Relaxed point defects in Ti5N2 (C2/c)

Each is one defect in a periodic cell, named by the atoms that it adds and removes. Nearby atoms may have rearranged, and its site needn't be the most stable one. Unless it was free, the lattice is the bulk crystal's, which may come from another functional.

W in place of one Ti atom (N24Ti59W), relaxed in r2SCAN:
84
Lattice="5.2289 -7.4802 5.5707 5.2289 7.4802 5.5707 -13.2579 0 -0.0312" pbc="T T T"
Ti -10.712 -0.332 0.725
N -8.876 -1.293 1.079
N -2.254 1.21 1.081
Ti -0.352 0.35 1.378
N -5.08 -1.281 1.671
N 1.547 1.202 1.687
Ti -3.243 -0.323 2.028
Ti -9.874 2.162 2.013
Ti 0.674 -2.191 2.667
Ti -5.958 0.294 2.654
Ti 0.662 2.773 2.666
Ti -2.078 -2.781 2.893
Ti -8.707 -0.296 2.872
Ti -2.066 2.198 2.862
Ti 1.841 -4.658 3.525
Ti -4.785 -2.162 3.517
Ti 1.831 0.34 3.547
Ti -4.784 2.817 3.505
N -9.579 -3.701 3.851
N -2.941 -1.2 3.872
N -9.583 1.286 3.857
N -2.955 3.77 3.861
Ti -7.676 -2.849 4.15
Ti -1.056 -5.34 4.163
Ti -1.042 -0.29 4.178
Ti -7.682 2.14 4.153
Ti -1.062 4.616 4.177
N -5.779 1.288 4.45
N 0.845 3.792 4.45
N -5.775 -3.701 4.452
N 0.844 -1.213 4.456
Ti -3.938 -4.658 4.805
Ti 2.686 -2.164 4.817
Ti -3.95 0.322 4.803
Ti 2.675 2.808 4.836
Ti -3.944 5.303 4.806
Ti -6.652 -5.283 5.431
Ti -0.032 -2.779 5.447
Ti -6.653 -0.295 5.432
Ti -6.658 4.691 5.432
Ti -0.026 7.179 5.444
W -0.039 2.217 5.459
Ti -2.709 2.758 5.637
Ti -2.775 -7.191 5.663
Ti 3.853 -4.689 5.673
Ti -2.774 -2.191 5.666
Ti 3.863 0.292 5.683
Ti 3.853 5.284 5.676
Ti 1.139 -5.311 6.299
Ti -5.485 -2.821 6.293
Ti 1.14 -0.315 6.292
Ti -5.476 2.169 6.289
Ti 1.136 4.651 6.329
N -3.649 -3.779 6.648
N -3.643 1.219 6.644
N 2.983 -1.286 6.66
N 2.983 3.711 6.664
Ti -1.751 -4.634 6.946
Ti -1.753 0.355 6.943
Ti -1.749 5.331 6.944
Ti 4.883 -2.144 6.953
Ti 4.875 2.847 6.961
N 0.147 -3.775 7.238
N 6.779 -1.284 7.259
N 0.153 1.201 7.257
N 6.776 3.703 7.254
Ti 1.981 -2.819 7.59
Ti -4.641 -0.328 7.581
Ti 2.01 2.167 7.609
Ti -4.646 4.657 7.581
Ti -0.725 -2.198 8.228
Ti 5.904 0.296 8.24
Ti -0.72 2.796 8.227
Ti -3.475 -2.792 8.441
Ti -3.474 2.195 8.447
Ti 3.154 -0.306 8.458
Ti 7.067 -2.174 9.101
Ti 0.44 0.327 9.089
N -4.353 -1.212 9.42
N 2.281 1.277 9.441
Ti -2.454 -0.356 9.723
N -0.55 -1.212 10.021
N 6.075 1.284 10.032
Ti 7.911 0.326 10.386

W in place of one N atom (N23Ti60W), relaxed in r2SCAN:
84
Lattice="5.2289 -7.4802 5.5707 5.2289 7.4802 5.5707 -13.2579 0 -0.0312" pbc="T T T"
Ti -10.7 -0.367 0.745
N -8.865 -1.284 1.091
N -2.294 1.152 1.061
Ti -0.725 -0.196 1.213
N -5.111 -1.278 1.664
Ti -3.321 -0.321 2.045
Ti -9.828 2.141 2.032
W 0.8 1.218 2.135
Ti 0.741 -2.168 2.683
Ti -5.953 0.314 2.659
Ti -2.041 -2.756 2.845
Ti -8.652 -0.305 2.899
Ti -2 2.122 2.897
Ti 1.863 -4.65 3.539
Ti -4.788 -2.156 3.515
Ti -4.744 2.807 3.508
Ti 2.064 0.161 3.783
N -9.551 -3.727 3.888
N -2.943 -1.216 3.868
N -9.497 1.313 3.894
N -2.914 3.736 3.874
Ti -1.046 -5.316 4.169
Ti -7.658 -2.881 4.171
Ti -1.009 -0.399 4.158
Ti -7.643 2.18 4.156
Ti -1.089 4.679 4.22
N -5.752 -3.703 4.429
N 0.878 -1.292 4.53
N -5.747 1.301 4.452
N 0.849 3.847 4.469
Ti -3.93 -4.651 4.785
Ti -3.912 0.328 4.802
Ti 2.673 2.86 4.769
Ti -3.928 5.3 4.809
Ti 2.732 -2.219 4.889
Ti -6.648 -5.34 5.228
Ti 0.013 2.177 5.341
Ti -6.623 -0.271 5.406
Ti -6.645 4.693 5.441
Ti -0.053 7.206 5.437
Ti -0.019 -2.832 5.47
Ti 3.826 5.204 5.566
Ti -2.78 -7.173 5.669
Ti 3.925 -4.789 5.707
Ti -2.755 -2.204 5.654
Ti -2.735 2.791 5.673
Ti 3.89 0.342 5.755
Ti 1.153 -5.313 6.299
Ti -5.467 -2.784 6.258
Ti -5.455 2.189 6.29
Ti 1.13 4.668 6.309
Ti 1.15 -0.368 6.363
N -3.654 -3.794 6.625
N -3.619 1.223 6.639
N 2.976 3.687 6.639
N 2.987 -1.273 6.703
Ti -1.739 -4.636 6.95
Ti -1.722 0.367 6.942
Ti 4.906 -1.949 6.967
Ti 4.903 2.882 6.963
Ti -1.756 5.358 6.96
N -6.44 -1.213 7.208
N 0.171 1.226 7.203
N 0.183 -3.783 7.262
N 6.796 3.714 7.269
Ti 2.063 -2.866 7.614
Ti -4.616 -0.303 7.557
Ti 2.002 2.158 7.577
Ti -4.613 4.649 7.6
Ti 5.78 -4.077 8.059
Ti -0.709 -2.202 8.221
Ti 5.916 0.379 8.199
Ti -0.695 2.818 8.16
Ti -3.484 -2.797 8.402
Ti 3.146 -0.292 8.506
Ti -3.447 2.201 8.45
Ti 7.054 -2.054 9.106
Ti 0.443 0.338 9.079
N -4.341 -1.195 9.378
N 2.284 1.301 9.438
Ti -2.421 -0.393 9.687
N -0.531 -1.212 10.023
N 6.064 1.307 10.029
Ti 7.865 0.321 10.333
